Relaxed structures: Pnma Co2Si(100) on P63mc CdS(11-20)

2 cells of Co2Si(100) on 1 of CdS(11-20), with [001] along [0001]; the film is strained by −1.8% and −3.2% in the plane and +2.2% along its normal. The learned potential PET-MAD placed the film on the substrate, for up to three pairs of terminations. DFT then relaxed up to 6 Å on each side of the interface, with the rest of the substrate held and the rest of the film rigid, and the same atoms of each slab alone.

The interface (18 Cd, 40 Co, 18 S and 20 Si atoms), relaxed in r2SCAN+rVV10:
96
Lattice="6.7608 0 0 0 7.1867 0 0 0 43.2" pbc="T T F"
S 0.743 2.268 6.854
S 4.123 4.918 6.858
Cd 3.047 2.802 7.473
Cd 6.428 4.382 7.472
Cd 6.753 1.165 8.976
Cd 3.371 6.02 8.979
S 4.187 1.238 9.076
S 0.806 5.948 9.075
S 0.809 2.373 11.097
S 4.19 4.813 11.098
Cd 3.357 2.417 11.169
Cd 6.738 4.767 11.169
Cd 0.003 1.198 13.194
S 4.223 1.198 13.194
S 0.842 5.989 13.194
Cd 3.383 5.989 13.194
S 0.842 2.396 15.269
Cd 3.383 2.396 15.269
Cd 0.003 4.791 15.269
S 4.223 4.791 15.269
Cd 0.003 1.198 17.344
S 4.223 1.198 17.344
S 0.842 5.989 17.344
Cd 3.383 5.989 17.344
Cd 3.34 2.386 19.38
S 0.821 2.501 19.353
S 4.204 4.758 19.429
Cd 6.728 4.879 19.451
S 4.173 1.048 21.331
Cd 6.684 1.339 21.372
S 0.891 6.157 21.433
Cd 3.415 5.787 21.602
S 0.366 2.723 23.54
Cd 3.172 1.362 23.603
S 4.023 4.377 23.717
Cd 0.141 6.172 23.826
Co 5.317 2.799 24.747
Co 4.526 6.179 24.928
Co 0.834 1.345 25.147
Co 0.808 3.998 25.256
Co 3.251 4.35 25.755
Co 3.255 0.826 26.012
Si 5.462 0.871 26.015
Si 2.089 6.183 26.081
Si 5.493 4.445 26.224
Co 6.685 6.265 26.484
Si 2.137 2.622 26.591
Co 6.646 2.615 26.934
Co 4.315 2.656 27.343
Co 4.276 6.185 27.317
Co 1.403 4.511 27.642
Co 1.369 0.752 27.667
Co 5.746 0.812 28.329
Co 5.778 4.4 28.444
Si 3.514 0.817 28.493
Si 3.53 4.428 28.535
Si 0.19 6.219 28.831
Si 0.135 2.592 29.118
Co 2.362 2.622 29.11
Co 2.402 6.22 29.197
Co 4.703 2.598 29.786
Co 4.754 6.216 29.77
Co 0.909 4.444 30.147
Co 0.9 0.779 30.158
Co 3.261 0.821 30.811
Co 3.261 4.414 30.811
Si 5.496 0.815 30.981
Si 5.496 4.408 30.981
Si 2.114 2.616 31.424
Si 2.114 6.209 31.424
Co 6.638 2.612 31.614
Co 6.638 6.205 31.614
Co 4.305 2.613 32.223
Co 4.305 6.206 32.223
Co 1.32 0.818 32.584
Co 1.32 4.411 32.584
Si 3.513 0.816 33.329
Co 5.758 0.816 33.273
Si 3.513 4.41 33.329
Co 5.758 4.409 33.273
Si 0.106 2.613 33.928
Si 0.106 6.207 33.928
Co 2.366 2.614 33.952
Co 2.366 6.207 33.952
Co 4.674 2.612 34.688
Co 4.674 6.206 34.688
Co 0.973 0.816 35.043
Co 0.973 4.409 35.043
Co 3.263 0.817 35.569
Co 3.263 4.411 35.569
Si 5.531 0.816 35.731
Si 5.531 4.409 35.731
Si 2.079 2.615 36.198
Si 2.079 6.208 36.198
Co 6.643 2.613 36.395
Co 6.643 6.207 36.395

The slab of P63mc CdS(11-20) alone (18 Cd and 18 S atoms), relaxed in r2SCAN+rVV10:
36
Lattice="6.7608 0 0 0 7.1867 0 0 0 30.24" pbc="T T F"
S 0.743 2.268 6.706
S 4.123 4.918 6.71
Cd 3.047 2.802 7.325
Cd 6.428 4.382 7.324
Cd 6.753 1.165 8.828
Cd 3.371 6.02 8.831
S 4.187 1.238 8.928
S 0.806 5.948 8.927
S 0.809 2.373 10.949
Cd 3.357 2.417 11.021
S 4.19 4.813 10.951
Cd 6.738 4.767 11.021
Cd 0.003 1.198 13.046
S 4.223 1.198 13.046
S 0.842 5.989 13.046
Cd 3.383 5.989 13.046
S 0.842 2.396 15.121
Cd 3.383 2.396 15.121
Cd 0.003 4.791 15.121
S 4.223 4.791 15.121
Cd 0.003 1.198 17.196
S 4.223 1.198 17.196
S 0.842 5.989 17.196
Cd 3.383 5.989 17.196
Cd 3.36 2.417 19.223
Cd 6.74 4.767 19.222
S 0.812 2.374 19.291
S 4.192 4.812 19.29
S 4.197 1.236 21.31
S 0.815 5.95 21.311
Cd 0.001 1.165 21.419
Cd 3.38 6.018 21.416
Cd 3.064 2.804 22.91
Cd 6.442 4.381 22.913
S 0.761 2.272 23.533
S 4.137 4.916 23.534

The strained slab of Pnma Co2Si(100) alone (40 Co and 20 Si atoms), relaxed in r2SCAN+rVV10:
60
Lattice="6.7608 0 0 0 7.1867 0 0 0 25.6" pbc="T T F"
Co 4.444 2.62 7.129
Co 4.444 6.213 7.129
Co 0.939 0.824 7.328
Co 0.939 4.417 7.328
Si 5.539 0.824 7.941
Si 5.539 4.417 7.941
Si 2.079 2.62 8.004
Si 2.079 6.213 8.004
Co 3.304 0.824 8.254
Co 3.304 4.417 8.254
Co 6.638 2.62 8.697
Co 6.638 6.214 8.697
Co 4.298 2.62 9.427
Co 4.298 6.213 9.427
Co 1.353 0.823 9.7
Co 1.353 4.417 9.7
Co 5.753 0.823 10.331
Co 5.753 4.417 10.331
Si 3.508 0.824 10.592
Si 3.508 4.417 10.592
Si 0.164 2.62 10.939
Si 0.164 6.213 10.939
Co 2.366 2.62 11.216
Co 2.366 6.214 11.216
Co 4.749 2.619 11.807
Co 4.749 6.213 11.807
Co 0.872 0.823 12.178
Co 0.872 4.417 12.178
Co 3.25 0.827 12.85
Co 3.25 4.42 12.85
Si 5.486 0.821 13.019
Si 5.486 4.414 13.019
Si 2.104 2.622 13.463
Si 2.104 6.215 13.463
Co 6.627 2.618 13.652
Co 6.627 6.211 13.652
Co 4.295 2.619 14.261
Co 4.295 6.212 14.261
Co 1.31 0.824 14.623
Co 1.31 4.417 14.623
Co 5.748 0.822 15.311
Co 5.748 4.415 15.311
Si 3.502 0.822 15.368
Si 3.502 4.416 15.368
Si 0.096 2.619 15.967
Co 2.356 2.62 15.99
Si 0.096 6.213 15.967
Co 2.356 6.213 15.99
Co 4.664 2.619 16.726
Co 4.664 6.212 16.726
Co 0.963 0.822 17.081
Co 0.963 4.415 17.081
Co 3.253 0.824 17.607
Co 3.253 4.417 17.607
Si 5.521 0.822 17.77
Si 5.521 4.415 17.77
Si 2.068 2.621 18.236
Si 2.068 6.214 18.236
Co 6.632 2.62 18.433
Co 6.632 6.213 18.433

The interface (18 Cd, 40 Co, 18 S and 20 Si atoms), relaxed in r2SCAN+rVV10:
96
Lattice="6.7608 0 0 0 7.1867 0 0 0 43.2" pbc="T T F"
S 0.743 2.268 6.603
S 4.123 4.918 6.607
Cd 3.047 2.802 7.222
Cd 6.428 4.382 7.221
Cd 6.753 1.165 8.725
Cd 3.371 6.02 8.728
S 4.187 1.238 8.825
S 0.806 5.948 8.824
S 0.809 2.373 10.846
S 4.19 4.813 10.848
Cd 3.357 2.417 10.918
Cd 6.738 4.767 10.918
Cd 0.003 1.198 12.944
S 4.223 1.198 12.944
S 0.842 5.989 12.944
Cd 3.383 5.989 12.944
S 0.842 2.396 15.018
Cd 3.383 2.396 15.018
Cd 0.003 4.791 15.018
S 4.223 4.791 15.018
Cd 0.003 1.198 17.093
S 4.223 1.198 17.093
S 0.842 5.989 17.093
Cd 3.383 5.989 17.093
Cd 3.377 2.485 19.099
Cd 6.732 4.723 19.1
S 0.854 2.357 19.188
S 4.207 4.863 19.196
S 4.333 1.315 21.131
S 0.813 5.91 21.156
Cd 3.338 6.186 21.196
Cd 0.111 1.125 21.306
Cd 3.871 2.564 23.239
Cd 0.383 4.891 23.407
S 3.872 5.098 23.42
S 0.874 2.197 23.489
Co 2.374 1.65 25.069
Co 2.436 5.356 25.133
Co 0.022 1.705 25.496
Si 4.648 5.342 25.743
Si 4.565 1.712 25.775
Co 0.064 5.354 25.843
Si 1.167 3.506 26.19
Si 1.219 7.145 26.203
Co 3.385 3.543 26.489
Co 3.432 7.105 26.553
Co 5.711 3.481 27.011
Co 5.735 7.177 27.038
Co 1.93 1.736 27.457
Co 1.969 5.329 27.511
Co 4.266 1.74 28.105
Co 4.325 5.315 28.083
Si 6.543 5.325 28.226
Si 6.508 1.736 28.254
Si 3.145 3.542 28.742
Si 3.16 7.11 28.774
Co 0.914 3.524 28.881
Co 0.925 7.129 28.881
Co 5.33 3.528 29.498
Co 5.335 7.123 29.498
Co 2.392 1.738 29.914
Co 2.393 5.325 29.927
Co 0.037 1.732 30.528
Co 0.031 5.326 30.519
Si 4.568 1.732 30.717
Si 4.568 5.325 30.717
Si 1.189 3.529 31.167
Si 1.189 7.122 31.167
Co 3.423 3.534 31.341
Co 3.423 7.127 31.341
Co 5.759 3.53 31.953
Co 5.759 7.124 31.953
Co 1.979 1.733 32.33
Co 1.979 5.327 32.33
Co 4.308 1.732 33.006
Co 4.308 5.326 33.006
Si 6.551 1.734 33.073
Si 6.551 5.327 33.073
Si 3.159 3.53 33.629
Si 3.159 7.123 33.629
Co 0.921 3.531 33.72
Co 0.921 7.124 33.72
Co 5.349 3.529 34.381
Co 5.349 7.123 34.381
Co 2.35 1.733 34.799
Co 2.35 5.326 34.799
Co 0.049 1.735 35.322
Co 0.049 5.328 35.322
Si 4.593 1.734 35.672
Si 4.593 5.327 35.672
Si 1.219 3.533 36.026
Si 1.219 7.126 36.026
Co 3.419 3.53 36.108
Co 3.419 7.124 36.108
Co 5.783 3.531 36.637
Co 5.783 7.124 36.637

The strained slab of Pnma Co2Si(100) alone (40 Co and 20 Si atoms), relaxed in r2SCAN+rVV10:
60
Lattice="6.7608 0 0 0 7.1867 0 0 0 25.6" pbc="T T F"
Co 2.394 1.75 7.07
Co 2.394 5.342 7.07
Co 0.04 1.749 7.612
Si 4.586 1.749 7.646
Co 0.04 5.342 7.612
Si 4.586 5.342 7.646
Si 1.195 7.139 8.049
Si 1.194 3.546 8.052
Co 3.399 3.546 8.403
Co 3.4 7.139 8.402
Co 5.705 3.546 8.896
Co 5.705 7.139 8.895
Co 1.952 1.748 9.346
Co 1.952 5.343 9.346
Co 4.285 1.749 9.975
Co 4.285 5.342 9.975
Si 6.519 1.749 10.089
Si 6.519 5.342 10.089
Si 3.152 3.546 10.645
Si 3.152 7.139 10.645
Co 0.913 3.545 10.736
Co 0.913 7.139 10.737
Co 5.333 3.545 11.37
Co 5.333 7.138 11.37
Co 2.388 1.75 11.784
Co 2.388 5.343 11.784
Co 0.034 1.748 12.384
Co 0.034 5.342 12.384
Si 4.565 1.747 12.584
Si 4.565 5.341 12.584
Si 1.185 3.544 13.034
Si 1.185 7.138 13.034
Co 3.42 3.549 13.208
Co 3.42 7.143 13.208
Co 5.756 3.546 13.82
Co 5.756 7.139 13.82
Co 1.976 1.749 14.197
Co 1.976 5.342 14.197
Co 4.305 1.748 14.873
Si 6.547 1.75 14.94
Co 4.305 5.341 14.873
Si 6.547 5.343 14.94
Si 3.156 3.545 15.496
Si 3.156 7.138 15.496
Co 0.918 3.546 15.587
Co 0.918 7.139 15.587
Co 5.345 3.545 16.248
Co 5.345 7.138 16.248
Co 2.346 1.749 16.666
Co 2.346 5.342 16.666
Co 0.046 1.751 17.189
Co 0.046 5.344 17.189
Si 4.59 1.749 17.539
Si 4.59 5.343 17.539
Si 1.216 3.548 17.893
Si 1.216 7.141 17.893
Co 3.416 3.546 17.975
Co 3.416 7.139 17.975
Co 5.779 3.546 18.505
Co 5.779 7.14 18.505

The interface (18 Cd, 40 Co, 18 S and 20 Si atoms), relaxed in r2SCAN+rVV10:
96
Lattice="6.7608 0 0 0 7.1867 0 0 0 43.2" pbc="T T F"
S 0.743 2.268 6.732
S 4.123 4.918 6.736
Cd 6.428 4.382 7.35
Cd 3.047 2.802 7.35
Cd 6.753 1.165 8.853
Cd 3.371 6.02 8.857
S 4.187 1.238 8.953
S 0.806 5.948 8.953
S 0.809 2.373 10.975
Cd 3.357 2.417 11.046
S 4.19 4.813 10.976
Cd 6.738 4.767 11.046
Cd 0.003 1.198 13.072
S 4.223 1.198 13.072
S 0.842 5.989 13.072
Cd 3.383 5.989 13.072
S 0.842 2.396 15.147
Cd 3.383 2.396 15.147
Cd 0.003 4.791 15.147
S 4.223 4.791 15.147
Cd 0.003 1.198 17.221
S 4.223 1.198 17.221
S 0.842 5.989 17.221
Cd 3.383 5.989 17.221
Cd 3.317 2.406 19.237
S 0.8 2.364 19.33
S 4.216 4.761 19.279
Cd 6.748 4.751 19.258
S 4.212 1.143 21.214
Cd 3.385 5.932 21.347
S 0.863 5.969 21.294
Cd 6.729 1.15 21.419
Cd 3.328 1.84 23.444
S 0.7 2.344 23.549
Cd 0.229 5.055 23.531
S 4.346 5.319 23.653
Co 4.054 7.082 25.137
Co 4.047 3.642 25.182
Si 1.861 7.101 25.346
Si 1.866 3.611 25.384
Co 0.708 1.754 25.845
Si 5.172 1.775 25.776
Co 0.72 5.366 26.045
Si 5.226 5.368 25.954
Co 2.996 1.762 26.534
Co 2.982 5.376 26.644
Co 5.982 0.005 26.925
Co 5.999 3.542 26.937
Co 1.55 7.177 27.626
Co 1.56 3.576 27.655
Si 3.816 3.557 27.71
Si 3.812 7.176 27.726
Si 0.394 1.78 28.173
Si 0.413 5.374 28.295
Co 4.928 1.776 28.386
Co 4.939 5.365 28.387
Co 2.589 1.774 29.022
Co 2.598 5.377 29.044
Co 6.404 3.559 29.412
Co 6.406 7.186 29.405
Co 4.052 3.573 30.02
Co 4.054 7.165 30.025
Si 1.827 3.572 30.21
Si 1.825 7.173 30.212
Si 5.205 1.775 30.661
Si 5.205 5.368 30.661
Co 0.678 1.78 30.835
Co 0.678 5.373 30.835
Co 3.036 1.776 31.488
Co 3.036 5.37 31.488
Co 5.952 3.573 31.838
Co 5.952 7.166 31.838
Co 1.568 3.572 32.472
Co 1.568 7.165 32.472
Si 3.786 3.573 32.692
Si 3.786 7.167 32.692
Si 0.412 1.776 33.064
Si 0.412 5.369 33.064
Co 4.932 1.777 33.337
Co 4.932 5.37 33.337
Co 2.57 1.775 33.947
Co 2.57 5.369 33.947
Co 6.4 3.573 34.218
Co 6.4 7.167 34.218
Co 4.066 3.575 34.953
Co 4.066 7.169 34.953
Co 0.61 1.778 35.431
Co 0.61 5.371 35.431
Si 1.858 3.575 35.497
Si 1.858 7.169 35.497
Si 5.128 1.779 35.714
Si 5.128 5.372 35.714
Co 2.944 1.779 36.3
Co 2.944 5.372 36.3
Co 6.276 3.576 36.508
Co 6.276 7.169 36.508

The strained slab of Pnma Co2Si(100) alone (40 Co and 20 Si atoms), relaxed in r2SCAN+rVV10:
60
Lattice="6.7608 0 0 0 7.1867 0 0 0 25.6" pbc="T T F"
Co 4.037 3.557 7.18
Co 4.037 7.15 7.18
Si 1.848 3.556 7.338
Si 1.849 7.15 7.338
Si 5.161 1.76 7.788
Si 5.162 5.353 7.788
Co 0.66 1.76 7.991
Co 0.66 5.353 7.991
Co 2.944 1.76 8.496
Co 2.944 5.353 8.496
Co 6.009 3.556 8.854
Co 6.009 7.15 8.854
Co 1.56 3.557 9.599
Si 3.818 3.556 9.608
Co 1.56 7.15 9.599
Si 3.818 7.15 9.608
Si 0.406 1.76 10.216
Si 0.406 5.353 10.216
Co 4.928 1.76 10.29
Co 4.928 5.353 10.29
Co 2.595 1.76 10.957
Co 2.595 5.353 10.957
Co 6.387 3.557 11.338
Co 6.387 7.15 11.338
Co 4.046 3.555 11.933
Co 4.046 7.148 11.934
Si 1.822 3.558 12.14
Si 1.822 7.151 12.14
Si 5.194 1.757 12.583
Si 5.194 5.351 12.583
Co 0.667 1.762 12.757
Co 0.667 5.356 12.757
Co 3.024 1.759 13.411
Co 3.024 5.352 13.411
Co 5.941 3.555 13.76
Co 5.941 7.148 13.76
Co 1.556 3.554 14.395
Co 1.556 7.147 14.395
Si 3.775 3.556 14.615
Si 3.775 7.149 14.615
Si 0.401 1.758 14.987
Si 0.401 5.351 14.987
Co 4.921 1.759 15.26
Co 4.921 5.352 15.26
Co 2.559 1.758 15.87
Co 2.559 5.351 15.87
Co 6.389 3.555 16.14
Co 6.389 7.149 16.14
Co 4.055 3.558 16.876
Co 4.055 7.151 16.876
Co 0.598 1.76 17.354
Si 1.847 3.558 17.419
Co 0.598 5.353 17.354
Si 1.847 7.151 17.419
Si 5.117 1.761 17.636
Si 5.117 5.355 17.636
Co 2.933 1.762 18.222
Co 2.933 5.355 18.222
Co 6.265 3.558 18.431
Co 6.265 7.152 18.431
